Relaxed structures: P6/mmm SrPd5(10-10) on Cmmm Ta5B6(010)

3 cells of SrPd5(10-10) on 7 of Ta5B6(010), with [1-21-3] along [201]; the film is strained by +3.0% and −1.3% in the plane and −0.7% along its normal. The learned potential PET-MAD placed the film on the substrate, for up to three pairs of terminations. DFT then relaxed up to 6 Å on each side of the interface, with the rest of the substrate held and the rest of the film rigid, and the same atoms of each slab alone.

The interface (84 B, 45 Pd, 9 Sr and 70 Ta atoms), relaxed in r2SCAN+rVV10:
208
Lattice="-6.28 3.2814 0 -3.14 -9.8443 0 0 0 48" pbc="T T F"
B -3.137 -8.207 6.694
B -6.277 -4.926 6.694
B -3.137 -4.926 6.694
B -6.277 -1.645 6.694
B -3.137 -1.645 6.694
B -6.277 1.637 6.694
B -3.137 1.637 6.694
Ta -7.847 -6.567 7.072
Ta -4.707 -6.567 7.072
Ta -7.847 -3.285 7.072
Ta -4.707 -3.285 7.072
Ta -1.567 -3.285 7.072
Ta -4.707 -0.004 7.072
Ta -1.567 -0.004 7.072
Ta -3.139 -8.207 8.973
Ta -6.279 -4.926 8.973
Ta -3.139 -4.926 8.973
Ta -6.279 -1.644 8.973
Ta -3.139 -1.644 8.973
Ta -6.279 1.637 8.973
Ta -3.139 1.637 8.973
B -7.85 -6.566 9.652
B -4.71 -6.566 9.652
B -7.85 -3.284 9.652
B -4.71 -3.284 9.652
B -1.57 -3.284 9.652
B -4.71 -0.003 9.652
B -1.57 -0.003 9.652
B -6.28 -6.565 10.733
B -3.14 -6.565 10.733
B -6.28 -3.284 10.733
B -3.14 -3.284 10.733
B -6.28 -0.002 10.733
B -3.14 -0.002 10.733
B -6.28 3.279 10.733
Ta -4.71 -8.206 11.451
Ta -7.85 -4.924 11.451
Ta -4.71 -4.924 11.451
Ta -1.57 -4.924 11.451
Ta -4.71 -1.643 11.451
Ta -1.57 -1.643 11.451
Ta -4.71 1.639 11.451
Ta -6.28 -6.563 13.255
Ta -3.14 -6.563 13.255
Ta -6.28 -3.281 13.255
Ta -3.14 -3.281 13.255
Ta -6.28 0 13.255
Ta -3.14 0 13.255
Ta 0 0 13.255
B -4.71 -8.204 13.973
B -7.85 -4.922 13.973
B -4.71 -4.922 13.973
B -1.57 -4.922 13.973
B -4.71 -1.641 13.973
B -1.57 -1.641 13.973
B -4.71 1.641 13.973
B -3.14 -8.204 14.946
B -6.28 -4.922 14.946
B -3.14 -4.922 14.946
B -6.28 -1.641 14.946
B -3.14 -1.641 14.946
B -6.28 1.641 14.946
B -3.14 1.641 14.946
Ta -7.85 -6.563 15.841
Ta -4.71 -6.563 15.841
Ta -7.85 -3.281 15.841
Ta -4.71 -3.281 15.841
Ta -1.57 -3.281 15.841
Ta -4.71 0 15.841
Ta -1.57 0 15.841
B -3.14 -8.204 16.736
B -6.28 -4.922 16.736
B -3.14 -4.922 16.736
B -6.28 -1.641 16.736
B -3.14 -1.641 16.736
B -6.28 1.641 16.736
B -3.14 1.641 16.736
B -4.71 -8.204 17.709
B -7.85 -4.922 17.709
B -4.71 -4.922 17.709
B -1.57 -4.922 17.709
B -4.71 -1.641 17.709
B -1.57 -1.641 17.709
B -4.71 1.641 17.709
Ta -6.28 -6.563 18.428
Ta -3.14 -6.563 18.428
Ta -6.28 -3.281 18.428
Ta -3.14 -3.281 18.428
Ta -6.28 0 18.428
Ta -3.14 0 18.428
Ta 0 0 18.428
Ta -4.71 -8.204 20.233
Ta -7.85 -4.922 20.233
Ta -4.71 -4.922 20.233
Ta -1.57 -4.922 20.233
Ta -4.71 -1.641 20.233
Ta -1.57 -1.641 20.233
Ta -4.71 1.641 20.233
B -6.28 -6.563 20.962
B -3.14 -6.563 20.962
B -6.28 -3.281 20.962
B -3.14 -3.281 20.962
B -6.28 0 20.962
B -3.14 0 20.962
B 0 0 20.962
B -7.85 -6.563 22.021
B -4.71 -6.563 22.021
B -7.85 -3.281 22.021
B -4.71 -3.281 22.021
B -1.57 -3.281 22.021
B -4.71 0 22.021
B -1.57 0 22.021
Ta -3.14 -8.204 22.751
Ta -6.28 -4.922 22.751
Ta -3.14 -4.922 22.751
Ta -6.28 -1.641 22.751
Ta -3.14 -1.641 22.751
Ta -6.28 1.641 22.751
Ta -3.14 1.641 22.751
Ta -7.852 -6.565 24.563
Ta -4.708 -6.559 24.563
Ta -7.853 -3.274 24.564
Ta -4.709 -3.295 24.552
Ta -1.57 -3.281 24.572
Ta -4.712 0.014 24.552
Ta -1.567 -0.007 24.564
B -6.277 -8.198 25.287
B -3.14 -8.203 25.316
B -6.283 -4.927 25.288
B -3.144 -4.927 25.319
B -3.144 -1.65 25.278
B -6.276 -1.631 25.278
B -6.276 1.646 25.319
B -4.71 -1.64 26.237
B -4.706 -8.204 26.282
B -7.854 -4.921 26.282
B -4.717 -4.926 26.323
B -7.847 -1.634 26.306
B -1.573 -1.646 26.306
B -4.703 1.645 26.322
Ta -6.28 -6.563 27.119
Ta -6.278 -3.265 27.067
Ta -3.179 -3.28 27.13
Ta -6.24 0 27.13
Ta -3.142 -0.016 27.067
Ta -3.117 -6.563 27.169
Ta -0.023 0 27.168
B -4.71 -1.64 27.948
B -4.642 -8.13 28.011
B -7.92 -4.995 28.01
B -7.799 -1.665 28.044
B -1.621 -1.613 28.044
B -4.743 -4.835 28.102
B -4.678 1.555 28.1
Pd -1.569 -3.279 29.348
Pd -6.574 -4.425 29.442
Pd -2.851 1.146 29.44
Pd -7.836 -6.7 29.5
Pd -4.726 -6.426 29.5
Pd -5.968 -1.889 29.583
Pd -3.453 -1.389 29.584
Pd -2.213 -5.879 29.831
Pd -0.929 -0.677 29.831
Pd -4.097 -3.911 30.214
Pd -5.324 0.632 30.228
Pd -3.138 -8.2 30.788
Pd -4.71 -1.637 32.037
Pd -3.733 -5.929 32.094
Pd -5.689 2.66 32.095
Sr -6.749 -4.334 32.309
Sr -1.575 -3.269 32.273
Sr -2.673 1.078 32.309
Pd -3.14 -8.198 33.601
Pd -4.174 -3.799 33.709
Pd -5.249 0.528 33.704
Pd -7.589 -6.83 34.452
Pd -4.972 -6.283 34.452
Pd -2.356 -5.736 34.452
Pd -6.019 -1.908 34.452
Pd -3.402 -1.361 34.452
Pd -0.786 -0.814 34.452
Pd -6.804 -4.369 35.225
Pd -1.571 -3.275 35.225
Pd -2.617 1.1 35.225
Sr -3.142 -8.19 36.745
Sr -4.189 -3.814 36.745
Sr -5.235 0.561 36.745
Pd -6.279 -6.556 36.754
Pd -7.325 -2.181 36.754
Pd -2.092 -1.087 36.754
Pd -6.804 -4.37 38.255
Pd -1.571 -3.276 38.255
Pd -2.617 1.1 38.255
Pd -7.583 -6.832 39.064
Pd -4.971 -6.282 39.065
Pd -2.35 -5.738 39.064
Pd -6.018 -1.907 39.065
Pd -3.397 -1.363 39.064
Pd -0.785 -0.813 39.065
Pd -3.138 -8.198 39.829
Pd -4.185 -3.822 39.829
Pd -5.231 0.553 39.829
Sr -6.799 -4.367 41.237
Sr -1.566 -3.273 41.237
Sr -2.612 1.102 41.237
Pd -3.663 -6.01 41.366
Pd -4.71 -1.634 41.366
Pd -5.757 2.741 41.366

The strained slab of P6/mmm SrPd5(10-10) alone (45 Pd and 9 Sr atoms), relaxed in r2SCAN+rVV10:
54
Lattice="-6.28 3.2814 0 -3.14 -9.8443 0 0 0 25.6" pbc="T T F"
Pd -6.807 -4.366 6.806
Pd -1.573 -3.272 6.805
Pd -2.619 1.103 6.806
Pd -7.574 -6.827 7.337
Pd -4.993 -6.279 7.338
Pd -2.341 -5.734 7.337
Pd -6.04 -1.904 7.337
Pd -3.387 -1.358 7.336
Pd -0.806 -0.81 7.337
Pd -3.144 -8.194 7.971
Pd -4.189 -3.818 7.964
Pd -5.238 0.556 7.964
Pd -3.666 -6.004 9.617
Pd -4.713 -1.63 9.617
Pd -5.76 2.744 9.617
Sr -6.805 -4.361 9.659
Sr -1.575 -3.266 9.659
Sr -2.625 1.11 9.659
Pd -3.144 -8.193 11.172
Pd -4.19 -3.817 11.176
Pd -5.237 0.557 11.176
Pd -7.591 -6.825 11.92
Pd -4.975 -6.278 11.92
Pd -2.358 -5.731 11.92
Pd -6.021 -1.903 11.92
Pd -3.405 -1.356 11.92
Pd -0.788 -0.809 11.92
Pd -6.806 -4.364 12.693
Pd -1.573 -3.27 12.693
Pd -2.62 1.105 12.693
Sr -3.144 -8.185 14.213
Pd -6.281 -6.551 14.222
Sr -4.191 -3.809 14.213
Pd -7.328 -2.175 14.222
Pd -2.094 -1.082 14.222
Sr -5.238 0.566 14.213
Pd -6.806 -4.365 15.723
Pd -1.573 -3.271 15.723
Pd -2.62 1.105 15.723
Pd -7.586 -6.827 16.532
Pd -4.974 -6.277 16.533
Pd -2.352 -5.733 16.532
Pd -6.02 -1.902 16.533
Pd -3.399 -1.357 16.532
Pd -0.787 -0.808 16.533
Pd -3.14 -8.193 17.297
Pd -4.187 -3.817 17.297
Pd -5.234 0.558 17.297
Sr -6.801 -4.362 18.705
Sr -1.568 -3.268 18.705
Sr -2.615 1.107 18.705
Pd -3.666 -6.005 18.834
Pd -4.712 -1.629 18.834
Pd -5.759 2.746 18.834

The interface (84 B, 45 Pd, 9 Sr and 70 Ta atoms), relaxed in r2SCAN+rVV10:
208
Lattice="-6.28 3.2814 0 -3.14 -9.8443 0 0 0 48" pbc="T T F"
B -6.275 -6.564 6.724
B -3.135 -6.564 6.724
B -6.275 -3.283 6.724
B -3.135 -3.283 6.724
B -6.275 -0.001 6.724
B -3.135 -0.001 6.724
B -6.275 3.28 6.724
Ta -4.705 -8.205 7.104
Ta -7.845 -4.924 7.104
Ta -4.705 -4.924 7.104
Ta -7.845 -1.642 7.104
Ta -4.705 -1.642 7.104
Ta -1.565 -1.642 7.104
Ta -4.705 1.639 7.104
Ta -6.278 -6.564 9.001
Ta -3.138 -6.564 9.001
Ta -6.278 -3.282 9.001
Ta -3.138 -3.282 9.001
Ta -6.278 -0.001 9.001
Ta -3.138 -0.001 9.001
Ta -6.278 3.281 9.001
B -4.709 -8.205 9.659
B -7.849 -4.923 9.659
B -4.709 -4.923 9.659
B -7.849 -1.642 9.659
B -4.709 -1.642 9.659
B -1.569 -1.642 9.659
B -4.709 1.64 9.659
B -3.14 -8.204 10.67
B -6.28 -4.923 10.67
B -3.14 -4.923 10.67
B -6.28 -1.642 10.67
B -3.14 -1.642 10.67
B -6.28 1.64 10.67
B -3.14 1.64 10.67
Ta -7.85 -6.563 11.549
Ta -4.71 -6.563 11.549
Ta -7.85 -3.281 11.549
Ta -4.71 -3.281 11.549
Ta -1.57 -3.281 11.549
Ta -4.71 0 11.549
Ta -1.57 0 11.549
B -3.14 -8.204 12.444
B -6.28 -4.922 12.444
B -3.14 -4.922 12.444
B -6.28 -1.641 12.444
B -3.14 -1.641 12.444
B -6.28 1.641 12.444
B -3.14 1.641 12.444
B -4.71 -8.204 13.417
B -7.85 -4.922 13.417
B -4.71 -4.922 13.417
B -1.57 -4.922 13.417
B -4.71 -1.641 13.417
B -1.57 -1.641 13.417
B -4.71 1.641 13.417
Ta -6.28 -6.563 14.135
Ta -3.14 -6.563 14.135
Ta -6.28 -3.281 14.135
Ta -3.14 -3.281 14.135
Ta -6.28 0 14.135
Ta -3.14 0 14.135
Ta 0 0 14.135
Ta -4.71 -8.204 15.94
Ta -7.85 -4.922 15.94
Ta -4.71 -4.922 15.94
Ta -1.57 -4.922 15.94
Ta -4.71 -1.641 15.94
Ta -1.57 -1.641 15.94
Ta -4.71 1.641 15.94
B -6.28 -6.563 16.669
B -3.14 -6.563 16.669
B -6.28 -3.281 16.669
B -3.14 -3.281 16.669
B -6.28 0 16.669
B -3.14 0 16.669
B 0 0 16.669
B -7.85 -6.563 17.728
B -4.71 -6.563 17.728
B -7.85 -3.281 17.728
B -4.71 -3.281 17.728
B -1.57 -3.281 17.728
B -4.71 0 17.728
B -1.57 0 17.728
Ta -3.14 -8.204 18.458
Ta -6.28 -4.922 18.458
Ta -3.14 -4.922 18.458
Ta -6.28 -1.641 18.458
Ta -3.14 -1.641 18.458
Ta -6.28 1.641 18.458
Ta -3.14 1.641 18.458
Ta -7.85 -6.563 20.263
Ta -4.71 -6.563 20.263
Ta -7.85 -3.281 20.263
Ta -4.71 -3.281 20.263
Ta -1.57 -3.281 20.263
Ta -4.71 0 20.263
Ta -1.57 0 20.263
B -3.14 -8.204 20.981
B -6.28 -4.922 20.981
B -3.14 -4.922 20.981
B -6.28 -1.641 20.981
B -3.14 -1.641 20.981
B -6.28 1.641 20.981
B -3.14 1.641 20.981
B -4.71 -8.204 21.954
B -7.85 -4.922 21.954
B -4.71 -4.922 21.954
B -1.57 -4.922 21.954
B -4.71 -1.641 21.954
B -1.57 -1.641 21.954
B -4.71 1.641 21.954
Ta -3.147 -9.839 22.839
Ta -6.28 -6.562 22.836
Ta -3.14 -6.568 22.837
Ta -6.282 -3.282 22.837
Ta -3.139 -3.277 22.832
Ta -6.282 0.002 22.837
Ta -3.136 -0.002 22.836
B -4.711 -8.209 23.747
B -7.854 -4.916 23.737
B -4.708 -4.927 23.733
B -1.572 -4.92 23.737
B -4.707 -1.641 23.73
B -1.573 -1.629 23.747
B -4.71 1.643 23.733
B -6.283 -4.921 24.731
B -3.142 -4.924 24.744
B -6.282 -1.637 24.735
B -6.285 1.642 24.739
B -3.141 1.641 24.746
B -3.144 -8.198 24.756
B -3.135 -1.638 24.76
Ta -7.858 -6.556 25.42
Ta -4.715 -6.57 25.436
Ta -7.849 -3.27 25.44
Ta -4.713 -3.281 25.409
Ta -1.573 -3.276 25.43
Ta -4.709 -0.011 25.402
Ta -1.572 0.01 25.48
Ta -6.281 -4.933 27.208
Ta -6.262 -1.635 27.213
Ta -6.259 1.63 27.229
Ta -3.206 1.639 27.246
Ta -3.098 -8.161 27.281
Ta -3.15 -4.91 27.254
Ta -3.138 -1.64 27.363
B -7.86 -6.562 27.81
B -4.718 -6.526 27.817
B -4.663 -3.274 27.773
B -1.59 -3.329 27.802
B -4.728 0.018 27.773
B -7.816 -3.283 27.971
B -1.545 0.056 27.98
Pd -4.862 -7.962 29.383
Pd -5.989 -3.463 29.376
Pd -9.276 -6.611 29.531
Pd -1.662 -4.889 29.524
Pd -6.768 -6.108 29.645
Pd -5.06 -0.971 29.613
Pd -7.026 0.79 29.55
Pd -4.204 -5.441 29.724
Pd -2.506 -0.561 29.874
Pd -8.537 -4.096 30.187
Pd -3.44 -3.008 30.534
Pd -4.41 1.374 30.65
Pd -8.153 -6.196 32.048
Pd -2.815 -5.243 32.048
Pd -3.953 -0.847 32.12
Sr -4.907 -7.879 32.283
Sr -6.041 -3.574 32.272
Sr -0.811 -2.431 32.338
Pd -3.416 -3.023 33.631
Pd -4.428 1.395 33.6
Pd -8.624 -4.088 33.722
Pd -3.141 -9.835 34.447
Pd -6.804 -6.006 34.447
Pd -4.187 -5.46 34.447
Pd -1.571 -4.913 34.447
Pd -5.234 -1.084 34.447
Pd -2.617 -0.538 34.447
Pd -4.972 -7.921 35.22
Pd -6.019 -3.545 35.22
Pd -0.786 -2.452 35.22
Sr -2.357 -7.366 36.741
Pd -5.494 -5.732 36.75
Sr -3.404 -2.991 36.741
Pd -6.54 -1.357 36.75
Pd -1.307 -0.263 36.75
Sr -4.45 1.384 36.741
Pd -4.972 -7.921 38.25
Pd -6.019 -3.546 38.25
Pd -0.786 -2.452 38.25
Pd -3.14 -9.834 39.06
Pd -6.798 -6.008 39.059
Pd -4.186 -5.459 39.06
Pd -7.845 -1.633 39.059
Pd -5.233 -1.083 39.06
Pd -2.612 -0.539 39.059
Pd -2.353 -7.374 39.825
Pd -3.4 -2.999 39.825
Pd -4.446 1.376 39.825
Sr -4.968 -7.919 41.233
Sr -6.014 -3.543 41.233
Sr -0.781 -2.45 41.233
Pd -8.112 -6.28 41.361
Pd -2.879 -5.186 41.361
Pd -3.925 -0.811 41.361

The interface (84 B, 45 Pd, 9 Sr and 70 Ta atoms), relaxed in r2SCAN+rVV10:
208
Lattice="-6.28 3.2814 0 -3.14 -9.8443 0 0 0 48" pbc="T T F"
B -4.709 -8.205 6.563
B -7.849 -4.923 6.563
B -4.709 -4.923 6.563
B -7.849 -1.642 6.563
B -4.709 -1.642 6.563
B -1.569 -1.642 6.563
B -4.709 1.64 6.563
Ta -6.281 -6.567 7.304
Ta -3.141 -6.567 7.304
Ta -6.281 -3.285 7.304
Ta -3.141 -3.285 7.304
Ta -6.281 -0.004 7.304
Ta -3.141 -0.004 7.304
Ta -0.001 -0.004 7.304
B -4.712 -8.207 8.278
B -7.852 -4.926 8.278
B -4.712 -4.926 8.278
B -1.572 -4.926 8.278
B -4.712 -1.644 8.278
B -1.572 -1.644 8.278
B -4.712 1.637 8.278
B -3.143 -8.205 9.234
B -6.283 -4.924 9.234
B -3.143 -4.924 9.234
B -6.283 -1.642 9.234
B -3.143 -1.642 9.234
B -6.283 1.639 9.234
B -3.143 1.639 9.234
Ta -7.851 -6.564 9.957
Ta -4.711 -6.564 9.957
Ta -7.851 -3.283 9.957
Ta -4.711 -3.283 9.957
Ta -1.571 -3.283 9.957
Ta -4.711 -0.002 9.957
Ta -1.571 -0.002 9.957
Ta -3.14 -8.204 11.769
Ta -6.28 -4.922 11.769
Ta -3.14 -4.922 11.769
Ta -6.28 -1.641 11.769
Ta -3.14 -1.641 11.769
Ta -6.28 1.641 11.769
Ta -3.14 1.641 11.769
B -7.85 -6.563 12.499
B -4.71 -6.563 12.499
B -7.85 -3.281 12.499
B -4.71 -3.281 12.499
B -1.57 -3.281 12.499
B -4.71 0 12.499
B -1.57 0 12.499
B -6.28 -6.563 13.558
B -3.14 -6.563 13.558
B -6.28 -3.281 13.558
B -3.14 -3.281 13.558
B -6.28 0 13.558
B -3.14 0 13.558
B 0 0 13.558
Ta -4.71 -8.204 14.287
Ta -7.85 -4.922 14.287
Ta -4.71 -4.922 14.287
Ta -1.57 -4.922 14.287
Ta -4.71 -1.641 14.287
Ta -1.57 -1.641 14.287
Ta -4.71 1.641 14.287
Ta -6.28 -6.563 16.092
Ta -3.14 -6.563 16.092
Ta -6.28 -3.281 16.092
Ta -3.14 -3.281 16.092
Ta -6.28 0 16.092
Ta -3.14 0 16.092
Ta 0 0 16.092
B -4.71 -8.204 16.81
B -7.85 -4.922 16.81
B -4.71 -4.922 16.81
B -1.57 -4.922 16.81
B -4.71 -1.641 16.81
B -1.57 -1.641 16.81
B -4.71 1.641 16.81
B -3.14 -8.204 17.783
B -6.28 -4.922 17.783
B -3.14 -4.922 17.783
B -6.28 -1.641 17.783
B -3.14 -1.641 17.783
B -6.28 1.641 17.783
B -3.14 1.641 17.783
Ta -7.85 -6.563 18.678
Ta -4.71 -6.563 18.678
Ta -7.85 -3.281 18.678
Ta -4.71 -3.281 18.678
Ta -1.57 -3.281 18.678
Ta -4.71 0 18.678
Ta -1.57 0 18.678
B -3.14 -8.204 19.574
B -6.28 -4.922 19.574
B -3.14 -4.922 19.574
B -6.28 -1.641 19.574
B -3.14 -1.641 19.574
B -6.28 1.641 19.574
B -3.14 1.641 19.574
B -4.71 -8.204 20.547
B -7.85 -4.922 20.547
B -4.71 -4.922 20.547
B -1.57 -4.922 20.547
B -4.71 -1.641 20.547
B -1.57 -1.641 20.547
B -4.71 1.641 20.547
Ta -6.28 -6.563 21.265
Ta -3.14 -6.563 21.265
Ta -6.28 -3.281 21.265
Ta -3.14 -3.281 21.265
Ta -6.28 0 21.265
Ta -3.14 0 21.265
Ta 0 0 21.265
Ta -4.705 -8.209 23.071
Ta -7.85 -4.926 23.069
Ta -4.708 -4.923 23.07
Ta -7.848 -1.641 23.072
Ta -4.708 -1.64 23.071
Ta -1.563 -1.647 23.075
Ta -4.712 1.639 23.072
B -6.281 -6.565 23.789
B -3.137 -6.564 23.8
B -6.281 -3.28 23.794
B -3.138 -3.288 23.797
B -6.276 0.003 23.812
B -3.136 -0.004 23.793
B -6.275 3.27 23.813
B -7.853 -6.569 24.888
B -4.706 -6.569 24.869
B -7.845 -3.281 24.875
B -4.707 -3.285 24.866
B -1.563 -3.288 24.89
B -4.708 -0.002 24.878
B -1.563 -0.004 24.873
Ta -6.281 -8.196 25.552
Ta -3.133 -8.209 25.585
Ta -6.278 -4.929 25.565
Ta -3.138 -4.932 25.589
Ta -6.273 -1.635 25.587
Ta -3.132 -1.649 25.569
Ta -6.276 1.628 25.633
Ta -4.722 -6.572 27.364
Ta -7.837 -3.294 27.424
Ta -4.707 -3.272 27.362
Ta -1.606 -3.333 27.438
Ta -4.64 0.005 27.404
Ta -1.587 0.002 27.385
Ta -7.848 -6.568 27.543
B -6.318 -4.929 27.938
B -3.114 1.617 27.928
B -3.121 -8.159 27.965
B -6.264 -1.682 27.978
B -3.126 -1.646 27.971
B -3.17 -4.926 28.135
B -6.301 1.576 28.143
Pd -4.982 -4.754 29.529
Pd -6.124 -0.253 29.547
Pd -3.956 -9.007 29.707
Pd -3.035 -6.609 29.69
Pd -1.711 -1.605 29.686
Pd -5.917 -7.251 29.769
Pd -4.215 -2.104 29.804
Pd -6.778 -2.777 29.883
Pd -5.332 2.186 30.036
Pd -2.443 -4.122 30.362
Pd -7.533 -5.214 30.663
Pd -3.429 0.252 30.825
Pd -8.159 -2.988 32.206
Pd -2.819 -2.019 32.209
Pd -7.022 -7.359 32.279
Sr -4.938 -4.647 32.429
Sr -6.066 -0.342 32.444
Sr -3.874 -9.079 32.497
Pd -7.555 -5.195 33.803
Pd -3.404 0.234 33.751
Pd -2.349 -4.135 33.871
Pd -5.738 -7.136 34.606
Pd -3.122 -6.589 34.606
Pd -6.785 -2.76 34.606
Pd -4.168 -2.214 34.606
Pd -1.552 -1.667 34.606
Pd -5.215 2.162 34.606
Pd -3.907 -9.05 35.379
Pd -4.953 -4.675 35.379
Pd -6 -0.299 35.379
Pd -4.428 -6.861 36.908
Sr -7.571 -5.214 36.9
Sr -2.338 -4.12 36.9
Pd -5.475 -2.486 36.908
Sr -3.385 0.255 36.9
Pd -6.521 1.889 36.908
Pd -3.907 -9.05 38.409
Pd -4.953 -4.675 38.409
Pd -6 -0.3 38.409
Pd -5.733 -7.137 39.218
Pd -3.121 -6.588 39.219
Pd -6.779 -2.762 39.218
Pd -4.167 -2.213 39.219
Pd -1.546 -1.668 39.218
Pd -5.214 2.163 39.219
Pd -7.567 -5.222 39.983
Pd -2.334 -4.128 39.983
Pd -3.381 0.247 39.983
Sr -3.902 -9.048 41.391
Sr -4.949 -4.673 41.391
Sr -5.995 -0.297 41.391
Pd -7.046 -7.409 41.52
Pd -8.093 -3.034 41.52
Pd -2.86 -1.94 41.52
